Relaxed point defects in ZrSc2Co3Si3 (Pnma)

Each is one defect in a periodic cell, named by the atoms that it adds and removes. Nearby atoms may have rearranged, and its site needn't be the most stable one. Unless it was free, the lattice is the bulk crystal's, which may come from another functional.

One Sc vacancy (Co24Sc15Si24Zr8, net moment 0.2 μB), relaxed in r2SCAN:
71
Lattice="-6.4582 0 6.8297 0 0 -13.6595 0 -11.9715 0" pbc="T T T"
Co -2.189 -8.974 -10.682
Co -2.211 -4.971 -10.683
Co -2.22 -1.017 -10.701
Si -1.889 -10.992 -9.527
Si -1.859 -6.962 -9.516
Si -1.866 -2.992 -9.498
Zr -0.07 -8.982 -8.906
Sc -0.051 -4.991 -8.879
Sc -0.061 -0.989 -8.885
Zr -3.314 -8.968 -8.168
Sc -3.329 -4.999 -8.203
Sc -3.304 -0.995 -8.188
Si -5.201 -6.893 -7.665
Si -5.202 -3.059 -7.656
Si -5.12 -10.994 -7.558
Co -0.995 -10.957 -7.266
Co -0.976 -6.997 -7.264
Co -0.998 -2.994 -7.23
Co -5.428 -8.96 -6.44
Co -5.479 -4.975 -6.392
Co -5.456 -1.03 -6.414
Si -1.319 -8.96 -6.085
Si -1.335 -5.007 -6.101
Si -1.325 -0.998 -6.09
Sc -3.149 -10.978 -5.482
Sc -3.183 -6.968 -5.51
Zr -3.18 -3.001 -5.54
Sc -6.381 -10.979 -4.785
Sc -6.384 -6.981 -4.786
Zr -6.379 -2.99 -4.772
Si -4.555 -8.97 -4.157
Si -4.582 -5.006 -4.142
Si -4.564 -0.983 -4.146
Co -2.297 -4.965 -3.877
Co -2.244 -1.025 -3.86
Co -2.209 -8.958 -3.837
Co -4.242 -10.956 -2.971
Co -4.217 -6.989 -2.97
Co -4.254 -2.996 -2.999
Si -1.916 -10.992 -2.712
Si -1.889 -6.932 -2.69
Si -1.922 -3.009 -2.687
Zr -0.092 -9 -2.099
Sc -0.09 -0.967 -2.073
Sc -3.317 -0.991 -1.36
Zr -3.318 -8.973 -1.339
Sc -3.262 -4.994 -1.339
Si -5.126 -10.994 -0.699
Si -5.119 -6.953 -0.708
Si -5.127 -3.001 -0.719
Co -0.987 -10.955 -0.463
Co -1.012 -6.976 -0.468
Co -1.051 -3.013 -0.461
Co -5.438 -8.967 0.436
Co -5.466 -4.969 0.496
Co -5.465 -1.029 0.465
Si -1.317 -8.97 0.705
Si -1.326 -5.006 0.727
Si -1.325 -0.986 0.695
Sc -3.152 -6.966 1.35
Zr -3.145 -2.997 1.333
Sc -3.139 -10.984 1.353
Sc -6.373 -10.982 2.06
Sc -6.389 -6.928 2.137
Zr -6.39 -3.041 2.17
Si -4.542 -8.974 2.675
Si -4.526 -5.01 2.741
Si -4.555 -0.984 2.694
Co -4.183 -2.979 3.848
Co -4.216 -10.957 3.856
Co -4.147 -7.02 3.854

One Zr vacancy (Co24Sc16Si24Zr7), relaxed in r2SCAN:
71
Lattice="-6.4582 0 6.8297 0 0 -13.6595 0 -11.9715 0" pbc="T T T"
Co -2.179 -8.979 -10.659
Co -2.216 -4.975 -10.706
Co -2.216 -1.011 -10.706
Si -1.867 -10.99 -9.514
Si -1.867 -6.968 -9.514
Si -1.89 -2.993 -9.519
Zr -0.063 -8.979 -8.901
Sc -0.059 -4.999 -8.887
Sc -0.059 -0.987 -8.887
Zr -3.364 -8.979 -8.173
Sc -3.299 -4.999 -8.188
Sc -3.299 -0.986 -8.188
Si -5.193 -10.943 -7.628
Si -5.193 -7.015 -7.628
Si -5.122 -2.993 -7.572
Co -0.974 -10.957 -7.263
Co -0.974 -7 -7.263
Co -1.019 -2.993 -7.245
Co -5.468 -8.979 -6.428
Co -5.456 -4.986 -6.41
Co -5.456 -1 -6.41
Si -1.331 -8.979 -6.088
Si -1.318 -5.026 -6.098
Si -1.318 -0.96 -6.098
Sc -3.178 -10.979 -5.509
Sc -3.178 -6.979 -5.509
Zr -3.134 -2.993 -5.501
Sc -6.391 -10.992 -4.785
Sc -6.391 -6.965 -4.785
Zr -6.371 -2.993 -4.765
Si -4.584 -8.979 -4.172
Si -4.561 -5.011 -4.145
Si -4.561 -0.975 -4.145
Co -2.303 -8.979 -3.86
Co -2.232 -4.991 -3.862
Co -2.232 -0.994 -3.862
Co -4.233 -10.949 -2.981
Co -4.233 -7.008 -2.981
Co -4.26 -2.993 -2.992
Si -1.907 -10.96 -2.703
Si -1.907 -6.997 -2.703
Si -1.92 -2.993 -2.701
Sc -0.088 -4.976 -2.072
Sc -0.088 -1.009 -2.072
Sc -3.315 -5.005 -1.367
Sc -3.315 -0.981 -1.367
Zr -3.25 -8.979 -1.325
Si -5.117 -10.975 -0.71
Si -5.117 -6.982 -0.71
Si -5.131 -2.993 -0.721
Co -1.025 -10.925 -0.468
Co -1.025 -7.032 -0.468
Co -1.009 -2.993 -0.447
Co -5.441 -8.979 0.476
Co -5.458 -4.984 0.454
Co -5.458 -1.002 0.454
Si -1.323 -5.009 0.689
Si -1.323 -0.977 0.689
Si -1.329 -8.979 0.763
Zr -3.135 -2.993 1.326
Sc -3.153 -10.981 1.352
Sc -3.153 -6.976 1.352
Sc -6.395 -10.928 2.142
Sc -6.395 -7.029 2.142
Zr -6.363 -2.993 2.08
Si -4.507 -8.979 2.709
Si -4.555 -5.012 2.691
Si -4.555 -0.973 2.691
Co -4.234 -2.993 3.832
Co -4.165 -10.976 3.869
Co -4.165 -6.982 3.869

One Co vacancy (Co23Sc16Si24Zr8, net moment 0.8 μB), relaxed in r2SCAN:
71
Lattice="-6.4582 0 6.8297 0 0 -13.6595 0 -11.9715 0" pbc="T T T"
Co -2.202 -8.979 -10.688
Co -2.24 -4.974 -10.693
Co -2.24 -1.012 -10.693
Si -1.902 -10.985 -9.528
Si -1.902 -6.973 -9.528
Si -1.906 -2.993 -9.514
Zr -0.08 -8.979 -8.936
Sc -0.077 -5.003 -8.9
Sc -0.077 -0.982 -8.9
Sc -3.302 -5.003 -8.184
Sc -3.302 -0.983 -8.184
Zr -3.299 -8.979 -8.137
Si -5.125 -10.984 -7.557
Si -5.125 -6.974 -7.557
Si -5.133 -2.993 -7.547
Co -0.992 -10.961 -7.276
Co -0.992 -6.996 -7.276
Co -1.014 -2.993 -7.263
Co -5.475 -4.997 -6.377
Co -5.475 -0.988 -6.377
Si -1.319 -8.979 -6.103
Si -1.323 -5 -6.114
Si -1.323 -0.985 -6.114
Sc -3.116 -11.004 -5.457
Sc -3.116 -6.953 -5.457
Zr -3.146 -2.993 -5.498
Sc -6.392 -10.929 -4.812
Sc -6.392 -7.028 -4.812
Zr -6.383 -2.993 -4.753
Si -4.579 -5.009 -4.136
Si -4.579 -0.976 -4.136
Si -4.514 -8.979 -4.011
Co -2.25 -4.97 -3.871
Co -2.25 -1.016 -3.871
Co -2.185 -8.979 -3.842
Co -4.22 -10.986 -2.962
Co -4.22 -6.972 -2.962
Co -4.255 -2.993 -3.001
Si -1.893 -10.997 -2.696
Si -1.893 -6.961 -2.696
Si -1.91 -2.993 -2.685
Sc -0.077 -4.988 -2.057
Sc -0.077 -0.998 -2.057
Zr -0.076 -8.979 -1.984
Sc -3.302 -4.994 -1.355
Sc -3.302 -0.992 -1.355
Zr -3.331 -8.979 -1.324
Si -5.131 -10.997 -0.719
Si -5.131 -6.96 -0.719
Si -5.132 -2.993 -0.738
Co -1.022 -10.985 -0.464
Co -1.022 -6.972 -0.464
Co -1.021 -2.993 -0.418
Co -5.445 -8.979 0.417
Co -5.465 -4.969 0.446
Co -5.465 -1.017 0.446
Si -1.381 -8.979 0.657
Si -1.341 -5.01 0.725
Si -1.341 -0.976 0.725
Sc -3.167 -10.977 1.347
Sc -3.167 -6.98 1.347
Zr -3.155 -2.993 1.339
Sc -6.386 -10.975 2.069
Sc -6.386 -6.982 2.069
Zr -6.379 -2.993 2.085
Si -4.574 -8.979 2.691
Si -4.567 -5.008 2.697
Si -4.567 -0.978 2.697
Co -4.253 -2.993 3.845
Co -4.222 -10.958 3.853
Co -4.222 -6.999 3.853

One Si vacancy (Co24Sc16Si23Zr8, net moment 0.2 μB), relaxed in r2SCAN:
71
Lattice="-6.4582 0 6.8297 0 0 -13.6595 0 -11.9715 0" pbc="T T T"
Co -2.21 -8.979 -10.668
Co -2.249 -4.983 -10.696
Co -2.249 -1.003 -10.696
Si -1.913 -10.985 -9.534
Si -1.913 -6.972 -9.534
Si -1.92 -2.993 -9.524
Zr -0.086 -8.979 -8.866
Sc -0.087 -4.988 -8.888
Sc -0.087 -0.998 -8.888
Sc -3.299 -4.994 -8.176
Sc -3.299 -0.992 -8.176
Zr -3.276 -8.979 -8.129
Si -5.132 -2.993 -7.557
Si -5.11 -10.992 -7.549
Si -5.11 -6.965 -7.549
Co -1.005 -11.036 -7.33
Co -1.005 -6.922 -7.33
Co -1.043 -2.993 -7.242
Co -5.4 -8.979 -6.401
Co -5.467 -4.974 -6.377
Co -5.467 -1.012 -6.377
Si -1.338 -5.014 -6.088
Si -1.338 -0.972 -6.088
Sc -3.139 -10.935 -5.468
Sc -3.139 -7.022 -5.468
Zr -3.154 -2.993 -5.483
Sc -6.39 -10.976 -4.754
Sc -6.39 -6.981 -4.754
Zr -6.377 -2.993 -4.742
Si -4.569 -8.979 -4.124
Si -4.561 -5.019 -4.139
Si -4.561 -0.967 -4.139
Co -2.247 -4.98 -3.864
Co -2.247 -1.006 -3.864
Co -2.268 -8.979 -3.715
Co -4.222 -10.971 -2.954
Co -4.222 -6.986 -2.954
Co -4.261 -2.993 -2.987
Si -1.887 -11.005 -2.691
Si -1.887 -6.952 -2.691
Si -1.904 -2.993 -2.682
Zr -0.057 -8.979 -2.102
Sc -0.065 -5 -2.067
Sc -0.065 -0.986 -2.067
Sc -3.309 -4.987 -1.351
Sc -3.309 -0.999 -1.351
Zr -3.315 -8.979 -1.306
Si -5.147 -11.006 -0.711
Si -5.147 -6.951 -0.711
Si -5.144 -2.993 -0.721
Co -0.979 -10.96 -0.45
Co -0.979 -6.997 -0.45
Co -1.021 -2.993 -0.42
Co -5.282 -8.979 0.408
Co -5.482 -4.971 0.457
Co -5.482 -1.015 0.457
Si -1.302 -8.979 0.733
Si -1.332 -5.01 0.72
Si -1.332 -0.976 0.72
Sc -3.153 -10.974 1.342
Sc -3.153 -6.983 1.342
Zr -3.155 -2.993 1.337
Sc -6.416 -10.891 1.978
Sc -6.416 -7.067 1.978
Zr -6.378 -2.993 2.089
Si -4.545 -8.979 2.689
Si -4.582 -5.033 2.688
Si -4.582 -0.953 2.688
Co -4.27 -2.993 3.826
Co -4.22 -10.947 3.856
Co -4.22 -7.01 3.856
